Relaxed structures from a DFT study of one Zr atom on free-standing monolayer 1H-MoS2 with one S vacancy in the upper face

They can include metastable forms and reference structures, such as a clean host or a free molecule. Learned potentials proposed many of the starting structures, and made any amorphous part.

A slab (Mo27S53Zr, net moment 2 μB), relaxed in r2SCAN+rVV10:
81
Lattice="14.2758 8.2421 0 -14.2758 8.2421 0 0 0 17" pbc="T T F"
S -0.001 0.022 6.691
S -1.59 2.844 6.823
S 1.588 2.844 6.822
S -11.039 8.228 6.823
S 11.037 8.229 6.823
S -1.648 13.721 6.825
S 1.645 13.722 6.826
S -4.761 2.769 6.936
S 4.759 2.769 6.935
S -9.477 5.492 6.92
S 9.474 5.492 6.92
S -0.001 5.566 6.92
S -7.922 8.263 6.95
S -0.001 11.011 6.937
S -6.33 5.513 6.959
S -3.178 5.525 6.95
S 3.176 5.525 6.95
S 6.328 5.513 6.96
S -4.76 8.264 6.972
S -1.592 8.28 6.96
S 1.59 8.28 6.96
S 4.758 8.264 6.973
S 7.92 8.263 6.95
S -6.356 10.999 6.959
S -3.178 11.003 6.951
S 3.176 11.003 6.951
S 6.354 10.999 6.96
Mo -1.567 0.927 8.264
Mo 1.565 0.927 8.264
Mo -0.001 14.701 8.269
Mo -0.001 3.685 8.41
Mo -11.105 6.432 8.412
Mo 11.102 6.432 8.412
Mo -6.335 3.678 8.512
Mo -3.155 3.664 8.472
Mo 3.152 3.664 8.472
Mo 6.332 3.678 8.512
Mo -7.929 6.428 8.502
Mo -4.753 6.427 8.523
Mo -1.586 6.437 8.502
Mo 1.584 6.437 8.502
Mo 4.751 6.427 8.523
Mo 7.927 6.428 8.502
Mo -9.546 9.173 8.472
Mo -6.354 9.176 8.523
Mo -3.173 9.188 8.523
Mo -0.001 9.193 8.512
Mo 3.17 9.188 8.523
Mo 6.352 9.176 8.523
Mo 9.544 9.173 8.473
Mo -4.764 11.926 8.502
Mo 4.762 11.926 8.502
Mo -1.579 11.955 8.473
Mo 1.577 11.955 8.474
S -1.503 2.647 9.966
S 1.501 2.647 9.966
S -4.726 2.75 10.042
S 4.724 2.75 10.042
S -9.55 5.535 10.025
S -0.001 5.48 10.024
S 9.548 5.535 10.025
S -11.254 8.253 9.966
S 11.252 8.253 9.966
S -0.001 11.05 10.042
S -1.524 13.893 9.967
S 1.521 13.894 9.967
S -6.347 5.511 10.07
S -3.153 5.483 10.055
S 3.151 5.483 10.055
S 6.345 5.511 10.07
S -7.972 8.262 10.055
S -4.76 8.264 10.079
S -1.582 8.266 10.07
S 1.58 8.266 10.07
S 4.758 8.264 10.079
S 7.97 8.262 10.056
S -6.35 11.014 10.07
S -3.155 11.046 10.056
S 3.153 11.046 10.056
S 6.348 11.014 10.07
Zr 0 0.034 10.309

A slab (Mo27S53Zr, net moment 2 μB), relaxed in r2SCAN+rVV10:
81
Lattice="14.2758 8.2421 0 -14.2758 8.2421 0 0 0 17" pbc="T T F"
Zr 12.671 9.166 6.093
S -1.584 2.815 7.697
S 1.618 2.784 7.694
S -14.247 8.225 7.694
S -11.071 8.247 7.711
S 11.045 8.205 7.699
S -1.603 13.69 7.694
S 1.599 13.705 7.711
S -4.773 2.755 7.76
S -9.51 5.49 7.768
S -6.347 5.5 7.786
S -3.181 5.517 7.776
S 0.016 5.532 7.763
S 3.185 5.514 7.778
S 6.339 5.492 7.788
S -7.927 8.24 7.782
S -4.764 8.241 7.796
S -1.588 8.247 7.788
S 4.756 8.246 7.796
S 7.906 8.237 7.776
S 1.593 8.257 7.789
S -9.505 10.993 7.776
S -6.355 10.975 7.789
S -3.183 10.968 7.778
S 0.002 10.977 7.775
S 3.176 10.986 7.782
S 6.339 10.988 7.786
S -4.784 13.704 7.763
Mo -1.581 0.912 9.205
Mo 1.584 0.939 9.197
Mo -0.021 14.641 9.197
Mo -6.343 3.661 9.332
Mo -3.175 3.66 9.302
Mo 0.034 3.662 9.275
Mo 3.17 3.663 9.31
Mo -11.124 6.421 9.287
Mo -7.938 6.41 9.336
Mo -4.76 6.408 9.346
Mo -1.582 6.409 9.331
Mo 1.594 6.42 9.335
Mo 4.76 6.413 9.348
Mo 7.934 6.406 9.331
Mo -9.529 9.155 9.318
Mo -3.174 9.155 9.348
Mo 0.001 9.161 9.342
Mo 6.345 9.159 9.346
Mo 9.518 9.161 9.302
Mo -7.934 11.902 9.343
Mo -4.764 11.893 9.335
Mo -1.589 11.906 9.309
Mo 1.583 11.916 9.318
Mo 4.755 11.911 9.336
Mo -3.155 14.624 9.275
Mo -6.354 9.151 9.351
Mo 3.173 9.168 9.351
S -1.528 2.677 10.814
S 1.552 2.682 10.837
S -11.202 8.249 10.83
S 11.192 8.226 10.815
S -1.547 13.798 10.836
S 1.531 13.817 10.83
S -4.737 2.734 10.873
S 4.737 2.738 10.881
S -9.551 5.514 10.873
S -6.351 5.488 10.896
S -3.16 5.471 10.885
S 0.01 5.469 10.868
S 3.166 5.479 10.892
S 6.352 5.494 10.899
S -7.96 8.238 10.896
S -4.762 8.237 10.907
S -1.582 8.235 10.899
S 1.586 8.246 10.902
S 4.76 8.246 10.907
S 7.956 8.242 10.886
S -6.349 10.987 10.902
S -3.163 11.001 10.891
S -0.003 11.011 10.881
S 3.161 11.016 10.896
S 6.347 10.997 10.896
S -4.732 13.74 10.868

A slab (Mo27S53Zr, net moment 2 μB), relaxed in r2SCAN+rVV10:
81
Lattice="14.2758 8.2421 0 -14.2758 8.2421 0 0 0 17" pbc="T T F"
Zr -0.001 1.813 6.245
S -1.762 2.861 7.395
S 1.76 2.861 7.396
S -0.001 5.57 7.544
S -11.028 8.207 7.492
S 11.026 8.207 7.491
S -1.627 13.655 7.525
S 1.625 13.655 7.525
S -0.001 16.324 7.501
S -6.354 5.5 7.631
S -3.217 5.55 7.595
S 3.215 5.55 7.595
S 6.352 5.5 7.631
S -7.911 8.239 7.617
S 7.909 8.238 7.617
S -4.773 8.253 7.641
S -1.6 8.267 7.617
S 1.598 8.267 7.617
S 4.771 8.254 7.641
S -9.457 10.998 7.595
S -6.34 10.983 7.635
S -3.189 10.969 7.623
S -0.001 10.97 7.614
S 3.187 10.969 7.623
S 6.338 10.983 7.635
S 9.454 10.998 7.595
S -4.787 13.711 7.6
S 4.785 13.711 7.6
Mo -1.606 0.933 8.916
Mo 1.603 0.933 8.916
Mo -0.001 3.664 9
Mo -0.001 14.577 9.001
Mo -3.213 3.687 9.118
Mo 3.211 3.688 9.118
Mo -1.593 6.418 9.14
Mo 1.591 6.418 9.14
Mo -9.529 9.153 9.131
Mo 9.526 9.153 9.13
Mo -3.164 14.646 9.096
Mo 3.162 14.646 9.096
Mo -7.94 6.411 9.177
Mo -4.772 6.421 9.188
Mo 4.77 6.421 9.188
Mo 7.938 6.411 9.177
Mo -6.355 9.16 9.197
Mo -3.18 9.158 9.193
Mo -0.001 9.156 9.175
Mo 3.178 9.158 9.193
Mo 6.353 9.16 9.197
Mo -7.921 11.908 9.184
Mo -4.757 11.902 9.183
Mo -1.594 11.897 9.155
Mo 1.592 11.897 9.155
Mo 4.755 11.902 9.182
Mo 7.919 11.908 9.183
S -1.531 2.678 10.546
S 1.529 2.678 10.546
S -0.001 5.433 10.636
S -11.237 8.255 10.606
S 11.235 8.255 10.606
S -4.736 2.735 10.705
S 4.734 2.735 10.705
S -6.358 5.498 10.745
S -3.16 5.481 10.712
S 3.158 5.481 10.712
S 6.356 5.498 10.745
S 9.558 5.517 10.706
S -7.977 8.247 10.729
S -1.583 8.223 10.729
S 1.581 8.223 10.729
S 7.974 8.247 10.729
S -3.163 11.001 10.741
S -0.001 11 10.72
S 3.161 11.001 10.741
S -1.548 13.802 10.658
S 1.546 13.802 10.658
S 4.716 13.759 10.706
S -4.768 8.244 10.755
S 4.766 8.244 10.755
S -6.345 10.996 10.751
S 6.342 10.996 10.751

A slab (Mo27S53Zr, net moment 2 μB), relaxed in r2SCAN+rVV10:
81
Lattice="14.2758 8.2421 0 -14.2758 8.2421 0 0 0 17" pbc="T T F"
S -14.122 8.183 5.969
S 11.008 8.222 6.131
S -11.019 8.258 6.121
S 1.623 13.69 6.116
S -4.745 2.79 6.24
S 1.621 2.772 6.182
S 4.789 2.767 6.235
S -1.591 2.853 6.159
S -9.468 5.484 6.185
S -6.318 5.5 6.235
S 7.892 8.211 6.221
S -7.885 8.257 6.222
S 0.002 10.985 6.235
S 3.188 10.97 6.219
S 6.362 10.984 6.227
S -1.61 13.742 6.191
S -3.154 5.513 6.262
S 0.031 5.499 6.259
S 3.191 5.504 6.255
S 6.361 5.493 6.261
S -1.568 8.24 6.27
S 1.598 8.243 6.259
S 4.76 8.233 6.255
S -4.729 8.25 6.264
S -6.318 10.999 6.256
S -3.156 10.992 6.256
S -4.72 13.746 6.263
Zr -1.469 0.847 7.596
Mo -12.642 9.109 7.618
Mo 0.075 14.674 7.612
Mo -11.089 6.418 7.688
Mo 9.496 9.178 7.736
Mo 0.036 3.64 7.78
Mo -6.356 3.675 7.792
Mo -3.165 3.695 7.815
Mo 3.188 3.653 7.785
Mo -7.916 6.422 7.771
Mo -4.74 6.416 7.817
Mo -1.564 6.404 7.825
Mo 1.608 6.414 7.82
Mo 4.772 6.408 7.818
Mo 7.953 6.41 7.81
Mo 11.137 6.465 7.799
Mo -9.495 9.156 7.76
Mo -6.325 9.164 7.808
Mo -3.148 9.169 7.824
Mo 0.019 9.169 7.813
Mo 3.185 9.164 7.807
Mo 6.349 9.159 7.797
Mo -7.911 11.905 7.81
Mo -4.734 11.911 7.815
Mo -1.564 11.932 7.784
Mo 1.606 11.918 7.756
Mo 4.767 11.91 7.766
S 1.581 2.611 9.272
S -9.537 5.519 9.293
S -6.359 5.513 9.348
S -11.158 8.216 9.256
S -7.937 8.242 9.34
S 7.96 8.244 9.344
S -9.511 10.969 9.343
S 0.028 11.03 9.342
S 3.177 11.024 9.335
S 6.325 11.004 9.341
S 1.587 13.828 9.251
S -1.462 13.872 9.255
S -4.775 2.826 9.424
S -3.155 5.505 9.384
S 0.035 5.465 9.362
S 3.185 5.471 9.368
S 6.365 5.49 9.37
S -1.558 8.249 9.376
S 4.772 8.249 9.368
S -4.744 8.251 9.373
S 1.605 8.255 9.372
S -6.325 10.993 9.37
S -3.132 11.021 9.368
S -4.719 13.757 9.353
S -1.56 2.715 9.461
Mo 11.071 9.275 9.779
S 11.212 7.584 11.031

A slab (Mo27S53Zr), relaxed in r2SCAN+rVV10:
81
Lattice="14.2758 8.2421 0 -14.2758 8.2421 0 0 0 17" pbc="T T F"
Zr 12.973 8.991 6.333
S -13.612 7.86 6.695
S 1.6 2.766 7.365
S -1.627 2.934 7.392
S -10.942 8.238 7.378
S 10.918 8.183 7.394
S 1.67 13.599 7.377
S -1.596 13.716 7.364
S -4.803 2.772 7.532
S -9.448 5.454 7.473
S -6.336 5.504 7.547
S 3.174 5.51 7.507
S 6.326 5.495 7.533
S -3.207 5.557 7.534
S 0.001 5.557 7.489
S -7.892 8.241 7.523
S 7.859 8.24 7.534
S -1.596 8.257 7.533
S 1.588 8.257 7.533
S -9.493 10.999 7.491
S -6.358 10.979 7.533
S -3.185 10.98 7.507
S 0.003 10.963 7.491
S 3.192 10.956 7.522
S 6.341 10.977 7.547
S -4.813 13.703 7.489
S 4.74 8.236 7.553
S -4.763 8.26 7.552
Mo -12.712 9.045 8.743
Mo 0.086 14.728 8.742
Mo -11.079 6.396 8.941
Mo -1.776 1.024 8.953
Mo 3.153 3.633 9.004
Mo 0.009 3.666 8.976
Mo -9.509 9.162 9.035
Mo -1.57 11.937 9.003
Mo 1.586 11.896 9.034
Mo -3.172 14.642 8.976
Mo -6.358 3.67 9.1
Mo -3.195 3.703 9.06
Mo 6.333 3.662 9.082
Mo -7.932 6.411 9.08
Mo -4.768 6.436 9.111
Mo -1.59 6.423 9.079
Mo 1.583 6.414 9.067
Mo 4.742 6.398 9.095
Mo 7.917 6.407 9.079
Mo -6.349 9.165 9.104
Mo -3.17 9.178 9.095
Mo -0.006 9.168 9.082
Mo 3.163 9.158 9.104
Mo 6.317 9.152 9.112
Mo 9.469 9.156 9.061
Mo -4.764 11.905 9.067
Mo 4.756 11.905 9.08
S 1.511 2.547 10.437
S -1.451 13.901 10.437
S -11.252 8.233 10.457
S 1.519 13.87 10.456
S -4.754 2.745 10.635
S -1.54 2.747 10.564
S 4.707 2.735 10.604
S 0.011 5.447 10.591
S 3.138 5.433 10.614
S -9.567 5.523 10.596
S -3.169 5.502 10.648
S 6.338 5.486 10.647
S -7.971 8.247 10.639
S 1.569 8.237 10.645
S 7.925 8.235 10.649
S 11.125 8.201 10.565
S -1.583 8.251 10.646
S -6.349 11.006 10.646
S -3.136 11.049 10.614
S -0.016 11.039 10.603
S 3.148 11.021 10.639
S -4.713 13.75 10.591
S -6.361 5.505 10.658
S 4.734 8.225 10.667
S -4.756 8.27 10.667
S 6.327 10.998 10.658

A slab (Mo27S53Zr, net moment 2 μB), relaxed in r2SCAN+rVV10:
81
Lattice="14.2758 8.2421 0 -14.2758 8.2421 0 0 0 17" pbc="T T F"
S -2.412 13.096 6.446
S 11.103 8.254 6.99
S 0.234 0.347 7.118
S -1.571 2.832 7.2
S 9.192 5.395 7.16
S 7.859 8.238 7.247
S -3.365 10.73 7.234
S 0.052 10.913 7.172
Zr -0.832 14.649 7.197
S -4.77 2.776 7.257
S 1.694 2.914 7.267
S -3.181 5.498 7.335
S 0.009 5.52 7.327
S 6.235 5.472 7.345
S -1.619 8.189 7.32
S 1.595 8.229 7.315
S -10.951 8.289 7.347
S 4.736 8.255 7.329
S 3.179 11.024 7.306
S 6.332 11.008 7.324
S 4.762 2.76 7.407
S -9.451 5.511 7.356
S -6.336 5.491 7.37
S 3.175 5.545 7.361
S -7.918 8.231 7.417
S -4.814 8.165 7.382
S -6.451 10.907 7.354
S 1.586 13.899 7.42
Mo 10.898 6.347 8.469
Mo -1.672 11.783 8.533
Mo -1.543 0.915 8.579
Mo 9.54 9.124 8.711
Mo 1.73 1.078 8.806
Mo -3.15 3.628 8.825
Mo 0.026 3.658 8.836
Mo 7.848 6.407 8.829
Mo -0.017 9.157 8.823
Mo -4.831 11.861 8.802
Mo 1.547 11.906 8.823
Mo 3.196 3.742 8.936
Mo 6.325 3.67 8.943
Mo -10.977 6.417 8.946
Mo -4.75 6.362 8.94
Mo -1.587 6.387 8.893
Mo 1.58 6.432 8.905
Mo 4.73 6.449 8.923
Mo -3.213 9.077 8.899
Mo 3.16 9.188 8.872
Mo 6.339 9.168 8.858
Mo 4.758 11.924 8.898
Mo 7.945 11.879 8.877
Mo -7.897 6.388 8.958
Mo -6.349 9.123 8.964
Mo -9.48 9.179 8.976
Mo 0.622 15.321 9.218
S -1.433 13.906 9.597
S 11.201 8.11 10.125
S -1.534 2.572 10.301
S 7.995 8.254 10.349
S -3.137 11.037 10.294
S -0.119 11.061 10.277
S -4.722 13.752 10.27
S 1.575 2.775 10.449
S -0.006 5.462 10.435
S -1.566 8.236 10.433
S 1.553 8.292 10.426
S 4.754 8.3 10.446
S 9.568 10.884 10.354
S 3.109 11.017 10.411
S 6.354 10.973 10.435
S 4.76 2.789 10.521
S -6.31 5.422 10.492
S -3.136 5.408 10.451
S -9.464 5.468 10.515
S 6.34 5.536 10.469
S 3.154 5.561 10.5
S -7.916 8.223 10.538
S -4.746 8.197 10.511
S -11.15 8.261 10.487
S -6.321 11.004 10.47
S 1.677 13.712 10.554

A slab (Mo27S53Zr, net moment 2 μB), relaxed in r2SCAN+rVV10:
81
Lattice="14.2758 8.2421 0 -14.2758 8.2421 0 0 0 17" pbc="T T F"
S -1.727 13.158 5.614
Zr -1.44 14.445 7.408
S 11.139 8.161 8.146
S -1.598 2.72 8.161
S 1.606 2.728 8.177
S 4.768 2.759 8.226
S -6.339 5.511 8.202
S -3.17 5.503 8.204
S 0 5.5 8.204
S 3.17 5.497 8.223
S 6.352 5.496 8.236
S 4.745 8.246 8.229
S 7.92 8.228 8.215
S -11.1 8.262 8.175
S -7.925 8.263 8.215
S -4.743 8.278 8.232
S -1.588 8.274 8.231
S 1.571 8.268 8.231
S 3.134 11.005 8.239
S 6.331 10.992 8.207
S 9.517 10.985 8.193
S 1.462 13.723 8.208
S 4.745 13.741 8.193
S 0.011 16.448 8.157
S -6.324 11.008 8.253
S -3.131 11.079 8.274
S -0.038 11.076 8.258
S -4.715 13.724 8.256
Mo -3.163 3.647 9.741
Mo -0.002 3.625 9.725
Mo -6.344 3.667 9.748
Mo -12.722 9.121 9.701
Mo 9.532 9.146 9.739
Mo 12.712 9.116 9.68
Mo 3.14 14.667 9.731
Mo 3.161 3.651 9.769
Mo 6.344 3.669 9.796
Mo -7.938 6.419 9.754
Mo -4.751 6.42 9.766
Mo -1.586 6.413 9.765
Mo 1.578 6.413 9.772
Mo 4.753 6.411 9.785
Mo 7.937 6.414 9.795
Mo -9.53 9.162 9.765
Mo -6.343 9.167 9.789
Mo -3.158 9.192 9.799
Mo -0.011 9.191 9.794
Mo 3.162 9.171 9.787
Mo 6.345 9.164 9.77
Mo -4.741 11.929 9.821
Mo 1.559 11.938 9.812
Mo 4.747 11.919 9.764
Mo -1.559 12.011 9.837
Mo -3.164 14.651 9.844
Mo 0.04 14.68 9.848
S -1.546 2.666 11.27
S 1.533 2.67 11.29
S 4.741 2.741 11.335
S -9.537 5.521 11.298
S -6.347 5.497 11.308
S -3.165 5.475 11.313
S -0.006 5.459 11.302
S 3.154 5.484 11.331
S 6.338 5.505 11.347
S -11.184 8.24 11.288
S -7.948 8.238 11.326
S -4.751 8.246 11.338
S -1.584 8.242 11.337
S 1.575 8.246 11.338
S 4.759 8.251 11.335
S 7.955 8.265 11.321
S 11.181 8.278 11.31
S 3.174 11.008 11.343
S 6.347 11.006 11.314
S 9.525 10.978 11.294
S 9.512 5.513 11.382
S -6.347 10.99 11.357
S -3.131 11.025 11.373
S -0.02 11.02 11.379
S -1.548 13.84 11.386
S 1.601 13.815 11.364

A slab (Mo27S53Zr, net moment 2 μB), relaxed in r2SCAN+rVV10:
81
Lattice="14.2758 8.2421 0 -14.2758 8.2421 0 0 0 17" pbc="T T F"
Zr -0.014 14.328 6.545
S -2.196 13.435 6.744
S 2.168 13.434 6.743
S -0.015 0.215 7.105
S -0.014 10.942 7.12
S -1.643 2.817 7.236
S 1.614 2.817 7.235
S -9.368 5.482 7.245
S 9.34 5.482 7.245
S -11.046 8.307 7.169
S 11.017 8.307 7.17
S -3.293 10.877 7.233
S 3.265 10.877 7.233
S -4.783 2.779 7.314
S 4.754 2.779 7.314
S -6.318 5.494 7.335
S -3.194 5.511 7.326
S -0.014 5.5 7.302
S 3.165 5.511 7.327
S 6.29 5.494 7.335
S -4.791 8.216 7.331
S -1.62 8.211 7.281
S 1.591 8.211 7.281
S 4.762 8.216 7.331
S -7.909 8.251 7.307
S 7.88 8.251 7.308
S -6.403 10.972 7.308
S 6.375 10.972 7.308
Mo -1.636 11.908 8.617
Mo 1.608 11.908 8.617
Mo -11.077 6.418 8.652
Mo 11.048 6.418 8.652
Mo -12.675 9.155 8.698
Mo 12.646 9.155 8.698
Mo -0.014 3.634 8.814
Mo -9.526 9.166 8.827
Mo -0.014 9.174 8.775
Mo 9.498 9.166 8.827
Mo -4.799 11.899 8.815
Mo 4.77 11.899 8.815
Mo -3.185 3.673 8.862
Mo 3.156 3.672 8.862
Mo 6.323 3.665 8.889
Mo -7.909 6.421 8.867
Mo -4.76 6.409 8.905
Mo -1.594 6.409 8.868
Mo 1.566 6.409 8.868
Mo 4.731 6.409 8.906
Mo 7.88 6.421 8.868
Mo -3.191 9.142 8.852
Mo 3.163 9.142 8.852
Mo -6.359 9.161 8.886
Mo 6.33 9.161 8.887
Mo 7.924 11.907 8.889
Mo -0.015 15.095 8.957
S -0.014 11.105 10.2
S -1.586 13.819 10.175
S 1.557 13.819 10.175
S -1.563 2.642 10.349
S 1.535 2.642 10.349
S 9.557 5.525 10.326
S -11.198 8.189 10.282
S 11.169 8.189 10.283
S -3.122 11.05 10.313
S 3.093 11.05 10.313
S 4.69 13.768 10.326
S 4.724 2.729 10.423
S -3.158 5.486 10.446
S -0.014 5.453 10.405
S 3.129 5.485 10.447
S -7.97 8.252 10.426
S -4.757 8.259 10.447
S -1.564 8.278 10.391
S 1.535 8.278 10.391
S 4.729 8.259 10.447
S 7.941 8.252 10.426
S -6.34 11.006 10.43
S 6.311 11.006 10.429
S 9.523 10.972 10.423
S -6.358 5.495 10.455
S 6.33 5.495 10.455
